Relaxed structures: Cmcm YSi(010) on Fm-3m Ir(111)

6 cells of YSi(010) on 15 of Ir(111), with [100] along [10-1]; the film is strained by +1.9% and −4.9% in the plane and +1.0% along its normal. The learned potential PET-MAD placed the film on the substrate, for up to three pairs of terminations. DFT then relaxed up to 6 Å on each side of the interface, with the rest of the substrate held and the rest of the film rigid, and the same atoms of each slab alone.

The interface (90 Ir, 36 Si and 36 Y atoms), relaxed in r2SCAN+rVV10:
162
Lattice="-8.1302 0 0 4.0651 -11.7349 0 0 0 40.32" pbc="T T F"
Ir -2.706 -10.954 6.658
Ir 0.004 -10.954 6.658
Ir 2.714 -10.954 6.658
Ir -4.061 -8.607 6.658
Ir -1.351 -8.607 6.658
Ir 1.359 -8.607 6.658
Ir -5.416 -6.26 6.658
Ir -2.706 -6.26 6.658
Ir 0.004 -6.26 6.658
Ir -6.771 -3.913 6.658
Ir -4.061 -3.913 6.658
Ir -1.351 -3.913 6.658
Ir -5.416 -1.566 6.658
Ir -2.706 -1.566 6.658
Ir 0.004 -1.566 6.658
Ir -4.062 -10.171 8.822
Ir -1.352 -10.171 8.822
Ir 1.358 -10.171 8.822
Ir -5.417 -7.825 8.822
Ir -2.707 -7.825 8.822
Ir 0.003 -7.825 8.822
Ir -4.062 -5.478 8.822
Ir -1.352 -5.478 8.822
Ir 1.358 -5.478 8.822
Ir -5.417 -3.131 8.822
Ir -2.707 -3.131 8.822
Ir 0.003 -3.131 8.822
Ir -6.772 -0.784 8.822
Ir -4.062 -0.784 8.822
Ir -1.352 -0.784 8.822
Ir -2.71 -9.388 11.024
Ir 0 -9.388 11.024
Ir 2.71 -9.388 11.024
Ir -4.065 -7.041 11.024
Ir -1.355 -7.041 11.024
Ir 1.355 -7.041 11.024
Ir -5.42 -4.694 11.024
Ir -2.71 -4.694 11.024
Ir 0 -4.694 11.024
Ir -6.775 -2.347 11.024
Ir -4.065 -2.347 11.024
Ir -1.355 -2.347 11.024
Ir -5.42 0 11.024
Ir -2.71 0 11.024
Ir 0 0 11.024
Ir -4.074 -8.629 13.245
Ir -1.367 -8.622 13.236
Ir 1.349 -8.623 13.239
Ir -5.432 -6.263 13.246
Ir -2.715 -6.263 13.243
Ir -4.074 -3.931 13.244
Ir -1.369 -3.914 13.226
Ir 1.35 -3.916 13.23
Ir -5.431 -1.572 13.245
Ir -2.715 -1.571 13.246
Ir -2.716 -10.951 13.255
Ir -0.011 -10.953 13.275
Ir 2.7 -10.951 13.254
Ir -0.008 -6.254 13.257
Ir -0.008 -1.563 13.254
Ir -0.011 -7.851 15.387
Ir -2.714 -7.826 15.41
Ir 2.698 -7.822 15.414
Ir -0.009 -3.166 15.408
Ir -5.43 -3.138 15.434
Ir -2.716 -3.141 15.438
Ir -4.074 -0.787 15.424
Ir -4.074 -10.194 15.497
Ir -1.35 -10.159 15.531
Ir 1.339 -10.162 15.532
Ir -4.074 -5.483 15.465
Ir 1.337 -5.453 15.474
Ir -1.354 -5.449 15.467
Ir -6.789 -0.752 15.45
Ir -1.359 -0.75 15.454
Ir -1.335 -7.062 17.537
Ir 1.308 -7.064 17.545
Ir -6.833 -2.341 17.543
Ir -1.318 -2.345 17.537
Ir -2.753 -9.347 17.682
Ir 2.725 -9.346 17.68
Ir -4.07 -7.026 17.661
Ir -5.45 -4.706 17.697
Ir -2.708 -4.698 17.698
Ir -4.077 -2.361 17.664
Ir -5.421 -0.055 17.658
Ir -2.734 -0.055 17.663
Ir -0.013 -9.355 18.219
Ir -0.005 -0.054 18.287
Ir -0.009 -4.704 18.367
Y -6.026 -2.785 20.04
Y -2.093 -2.775 20.042
Y -2.031 -10.578 20.106
Y 2.036 -10.576 20.111
Y -2.102 -6.631 20.053
Y 2.113 -6.628 20.054
Si 0.005 -8.673 20.711
Si 0.003 -0.742 20.734
Si 0.004 -4.712 20.772
Si -4.059 -8.592 20.922
Si -4.062 -0.819 20.922
Si -4.057 -4.699 20.961
Si 0.004 -6.662 22.306
Si 0.004 -2.754 22.306
Si -4.058 -10.577 22.417
Si 0.003 -10.568 22.409
Si -4.06 -6.668 22.446
Si -4.06 -2.751 22.449
Y -2.011 -8.618 23.085
Y 2.022 -8.622 23.085
Y -6.114 -4.705 23.097
Y -2.005 -4.704 23.099
Y -6.111 -0.8 23.083
Y -2.011 -0.797 23.087
Y -4.059 -10.576 25.387
Y 0.006 -10.576 25.387
Y -4.059 -6.665 25.387
Y 0.006 -6.665 25.387
Y -4.059 -2.753 25.387
Y 0.006 -2.753 25.387
Si -2.027 -8.622 26.103
Si 2.038 -8.622 26.103
Si -6.092 -4.711 26.103
Si -2.027 -4.711 26.103
Si -6.092 -0.799 26.103
Si -2.027 -0.799 26.103
Si -2.026 -10.577 27.682
Si 2.039 -10.577 27.682
Si -2.026 -6.665 27.682
Si 2.039 -6.665 27.682
Si -6.092 -2.753 27.682
Si -2.026 -2.753 27.682
Y -4.059 -8.62 28.399
Y 0.006 -8.62 28.399
Y -4.059 -4.709 28.399
Y 0.007 -4.709 28.399
Y -4.059 -0.797 28.399
Y 0.006 -0.797 28.399
Y -2.024 -10.577 30.683
Y 2.041 -10.577 30.683
Y -2.024 -6.665 30.683
Y 2.041 -6.665 30.683
Y -6.09 -2.754 30.683
Y -2.024 -2.754 30.683
Si -4.058 -8.621 31.423
Si 0.007 -8.621 31.423
Si -4.058 -4.709 31.423
Si 0.007 -4.709 31.423
Si -4.058 -0.798 31.423
Si 0.007 -0.798 31.423
Si -4.058 -10.575 32.968
Si 0.007 -10.575 32.968
Si -4.058 -6.664 32.968
Si 0.007 -6.664 32.968
Si -4.058 -2.752 32.968
Si 0.007 -2.752 32.968
Y -2.025 -8.617 33.641
Y 2.04 -8.617 33.641
Y -6.09 -4.705 33.641
Y -2.025 -4.705 33.641
Y -6.09 -0.793 33.641
Y -2.025 -0.793 33.641

The strained slab of Cmcm YSi(010) alone (36 Si and 36 Y atoms), relaxed in r2SCAN+rVV10:
72
Lattice="-8.1302 0 0 4.0651 -11.7349 0 0 0 26.88" pbc="T T F"
Y -2.01 -10.598 6.696
Y 2.055 -10.598 6.696
Y -2.01 -6.686 6.696
Y 2.055 -6.686 6.696
Y -6.075 -2.775 6.696
Y -2.011 -2.775 6.696
Si -4.043 -8.642 7.322
Si 0.022 -8.642 7.322
Si -4.043 -4.731 7.322
Si 0.022 -4.731 7.322
Si -4.043 -0.819 7.322
Si 0.022 -0.819 7.322
Si -4.043 -10.598 8.931
Si 0.022 -10.598 8.931
Si -4.043 -6.686 8.931
Si 0.022 -6.686 8.931
Si -4.043 -2.775 8.931
Si 0.022 -2.775 8.931
Y -2.011 -8.642 9.627
Y 2.054 -8.642 9.627
Y -6.076 -4.731 9.627
Y -2.011 -4.731 9.627
Y -6.076 -0.819 9.627
Y -2.011 -0.819 9.627
Y -4.043 -10.598 11.934
Y 0.022 -10.598 11.934
Y -4.043 -6.687 11.934
Y 0.022 -6.687 11.934
Y -4.043 -2.775 11.934
Y 0.022 -2.775 11.934
Si -2.011 -8.644 12.65
Si 2.054 -8.644 12.65
Si -6.076 -4.733 12.65
Si -2.011 -4.733 12.65
Si -6.076 -0.821 12.65
Si -2.011 -0.821 12.65
Si -2.011 -10.599 14.229
Si 2.055 -10.599 14.229
Si -2.011 -6.687 14.229
Si 2.054 -6.687 14.229
Si -6.076 -2.776 14.229
Si -2.011 -2.776 14.229
Y -4.043 -8.643 14.946
Y 0.022 -8.643 14.946
Y -4.043 -4.731 14.946
Y 0.022 -4.731 14.946
Y -4.043 -0.819 14.946
Y 0.022 -0.819 14.946
Y -2.009 -10.599 17.23
Y 2.057 -10.599 17.23
Y -2.009 -6.688 17.23
Y 2.057 -6.688 17.23
Y -6.074 -2.776 17.23
Y -2.009 -2.776 17.23
Si -4.043 -8.643 17.97
Si 0.023 -8.643 17.97
Si -4.043 -4.731 17.97
Si 0.023 -4.731 17.97
Si -4.043 -0.82 17.97
Si 0.022 -0.82 17.97
Si -4.042 -10.598 19.516
Si 0.023 -10.598 19.516
Si -4.042 -6.686 19.516
Si 0.023 -6.686 19.516
Si -4.042 -2.774 19.516
Si 0.023 -2.774 19.516
Y -2.009 -8.639 20.188
Y 2.056 -8.639 20.188
Y -6.074 -4.727 20.188
Y -2.009 -4.727 20.188
Y -6.074 -0.815 20.188
Y -2.009 -0.815 20.188
